Relaxed structures: Fm-3m LiCl(100) on Pna21 CdP2(010)

4 cells of LiCl(100) on 1 of CdP2(010), with [001] along [001]; the film is strained by +1.7% and −2.4% in the plane and +0.5% along its normal. The learned potential PET-MAD placed the film on the substrate, for up to three pairs of terminations. DFT then relaxed up to 6 Å on each side of the interface, with the rest of the substrate held and the rest of the film rigid, and the same atoms of each slab alone.

The interface (14 Cd, 32 Cl, 32 Li and 28 P atoms), relaxed in r2SCAN+rVV10:
106
Lattice="5.1701 0 0 0 9.9192 0 0 0 53.76" pbc="T T F"
Cd 5.036 1.208 6.981
P 3.156 9.587 7.404
P 1.864 1.167 8.463
P 4.423 8.567 8.862
Cd 2.388 3.349 9.629
P 0.7 9.915 9.906
P 0.666 5.179 10.024
Cd 2.645 8.373 10.734
P 4.42 3.811 11.075
P 1.766 6.155 11.63
Cd 5.155 1.514 11.883
P 3.342 4.927 12.591
P 3.357 9.857 12.805
Cd 0.003 6.48 13.49
P 1.79 1.186 13.713
P 4.375 8.733 14.348
Cd 2.588 3.439 14.572
P 0.772 0.062 15.257
P 0.772 5.022 15.506
Cd 2.588 8.398 16.191
P 4.375 3.774 16.415
P 1.79 6.145 17.05
Cd 0.003 1.521 17.273
P 3.357 4.897 17.958
P 3.357 9.857 18.207
Cd 0.003 6.48 18.892
P 1.79 1.186 19.116
P 4.375 8.733 19.751
Cd 2.588 3.439 19.974
P 0.752 0.087 20.674
P 0.759 5.005 20.89
Cd 2.563 8.424 21.562
P 4.348 3.766 21.837
P 1.857 6.116 22.401
Cd 0.074 1.567 22.755
P 3.255 4.736 23.461
P 3.3 0.005 23.562
Cd 4.981 6.557 23.825
P 1.861 1.361 24.631
P 4.446 8.745 25
P 0.598 0.285 26.044
Cd 2.472 8.641 26.504
Li 0.885 0.087 28.783
Cl 3.689 4.918 28.833
Cl 1.13 7.34 28.781
Cl 1.089 2.477 28.915
Li 3.656 2.452 28.916
Cl 3.6 9.81 28.911
Li 1.114 4.874 29
Li 3.799 7.301 29.124
Li 1.086 2.411 31.401
Cl 3.668 2.417 31.439
Li 3.676 4.873 31.41
Cl 1.06 9.844 31.424
Cl 1.091 4.925 31.456
Li 1.118 7.398 31.465
Cl 3.683 7.368 31.479
Li 3.632 9.868 31.455
Cl 1.083 2.418 33.997
Li 3.668 2.418 33.997
Li 1.083 4.898 33.997
Cl 3.668 4.898 33.997
Cl 1.083 7.378 33.997
Li 3.668 7.378 33.997
Li 1.083 9.858 33.997
Cl 3.668 9.858 33.997
Li 1.083 2.418 36.551
Cl 3.668 2.418 36.551
Cl 1.083 4.898 36.551
Li 3.668 4.898 36.551
Li 1.083 7.378 36.551
Cl 3.668 7.378 36.551
Cl 1.083 9.858 36.551
Li 3.668 9.858 36.551
Cl 1.083 2.418 39.106
Li 3.668 2.418 39.106
Li 1.083 4.898 39.106
Cl 3.668 4.898 39.106
Cl 1.083 7.378 39.106
Li 3.668 7.378 39.106
Li 1.083 9.858 39.106
Cl 3.668 9.858 39.106
Li 1.083 2.418 41.661
Cl 3.668 2.418 41.661
Cl 1.083 4.898 41.661
Li 3.668 4.898 41.661
Li 1.083 7.378 41.661
Cl 3.668 7.378 41.661
Cl 1.083 9.858 41.661
Li 3.668 9.858 41.661
Cl 1.082 2.417 44.188
Cl 3.668 4.897 44.188
Cl 1.082 7.377 44.188
Cl 3.668 9.857 44.188
Li 3.681 2.422 44.253
Li 1.096 4.902 44.253
Li 3.681 7.382 44.253
Li 1.096 9.862 44.253
Li 1.087 2.421 46.621
Li 3.672 4.901 46.621
Li 1.087 7.38 46.621
Li 3.672 9.86 46.621
Cl 3.672 2.417 46.802
Cl 1.087 4.897 46.802
Cl 3.672 7.377 46.802
Cl 1.087 9.857 46.802

The strained slab of Fm-3m LiCl(100) alone (32 Cl and 32 Li atoms), relaxed in r2SCAN+rVV10:
64
Lattice="5.1701 0 0 0 9.9192 0 0 0 32" pbc="T T F"
Cl 1.077 2.426 7.032
Cl 3.661 4.902 7.029
Cl 1.081 7.383 7.029
Cl 3.665 9.866 7.026
Li 3.676 2.428 7.213
Li 1.08 4.909 7.216
Li 3.669 7.386 7.22
Li 1.08 9.865 7.222
Li 1.078 2.424 9.555
Cl 3.662 2.423 9.64
Cl 1.077 4.904 9.64
Li 3.66 4.895 9.565
Li 1.078 7.381 9.57
Cl 3.663 7.385 9.639
Cl 1.078 9.864 9.64
Li 3.667 9.874 9.568
Cl 1.076 2.421 12.169
Li 3.661 2.421 12.169
Li 1.076 4.901 12.169
Cl 3.661 4.901 12.169
Cl 1.076 7.381 12.169
Li 3.661 7.381 12.169
Li 1.076 9.861 12.169
Cl 3.661 9.861 12.169
Li 1.076 2.421 14.724
Cl 3.661 2.421 14.724
Cl 1.076 4.901 14.724
Li 3.661 4.901 14.724
Li 1.076 7.381 14.724
Cl 3.661 7.381 14.724
Cl 1.076 9.861 14.724
Li 3.661 9.861 14.724
Cl 1.076 2.421 17.279
Li 3.661 2.421 17.279
Li 1.076 4.901 17.279
Cl 3.661 4.901 17.279
Cl 1.076 7.381 17.279
Li 3.661 7.381 17.279
Li 1.076 9.861 17.279
Cl 3.661 9.861 17.279
Li 1.076 2.421 19.833
Cl 3.661 2.421 19.833
Cl 1.076 4.901 19.833
Li 3.661 4.901 19.833
Li 1.076 7.381 19.833
Cl 3.661 7.381 19.833
Cl 1.076 9.861 19.833
Li 3.661 9.861 19.833
Cl 1.075 2.42 22.36
Li 3.674 2.425 22.425
Li 1.089 4.905 22.425
Cl 3.66 4.9 22.36
Cl 1.075 7.38 22.36
Li 3.674 7.385 22.425
Li 1.089 9.865 22.425
Cl 3.66 9.859 22.36
Li 1.08 2.424 24.794
Li 3.665 4.903 24.794
Li 1.08 7.383 24.794
Li 3.665 9.863 24.794
Cl 3.665 2.42 24.974
Cl 1.08 4.9 24.974
Cl 3.665 7.38 24.974
Cl 1.08 9.86 24.974
